Relaxed crystal structures

YbIrSn (P-62m), relaxed in r2SCAN:
{"group": "P-62m", "cell": {"a": 7.309, "c": 4.052}, "sites": [["Yb", "3f", 0.4082, 0, 0], ["Ir", "1a", 0, 0, 0], ["Ir", "2d", "1/3", "2/3", 0.5], ["Sn", "3g", 0.7418, 0, 0.5]]}

TaIrSn (F-43m), relaxed in r2SCAN:
{"group": "F-43m", "cell": {"a": 6.193}, "sites": [["Ta", "4a", 0, 0, 0], ["Sn", "4b", 0.5, 0.5, 0.5], ["Ir", "4c", 0.25, 0.25, 0.25]]}

VRhSn (F-43m), relaxed in r2SCAN:
{"group": "F-43m", "cell": {"a": 6.015}, "sites": [["V", "4a", 0, 0, 0], ["Sn", "4b", 0.5, 0.5, 0.5], ["Rh", "4c", 0.25, 0.25, 0.25]]}

PaIrSn (F-43m), relaxed in r2SCAN:
{"group": "F-43m", "cell": {"a": 6.594}, "sites": [["Pa", "4a", 0, 0, 0], ["Sn", "4b", 0.5, 0.5, 0.5], ["Ir", "4c", 0.25, 0.25, 0.25]]}

LiAlSn (F-43m), relaxed in r2SCAN:
{"group": "F-43m", "cell": {"a": 6.411}, "sites": [["Li", "4b", 0.5, 0.5, 0.5], ["Al", "4a", 0, 0, 0], ["Sn", "4c", 0.25, 0.25, 0.25]]}

LiYSn (P63mc), relaxed in r2SCAN:
{"group": "P6_3mc", "cell": {"a": 4.676, "c": 7.37}, "sites": [["Y", "2a", 0, 0, 0.25], ["Li", "2b", "1/3", "2/3", 0.4778], ["Sn", "2b", "1/3", "2/3", 0.0115]]}

TaRhSn (F-43m), relaxed in HSE06:
{"group": "F-43m", "cell": {"a": 6.135}, "sites": [["Ta", "4a", 0, 0, 0], ["Sn", "4b", 0.5, 0.5, 0.5], ["Rh", "4c", 0.25, 0.25, 0.25]]}
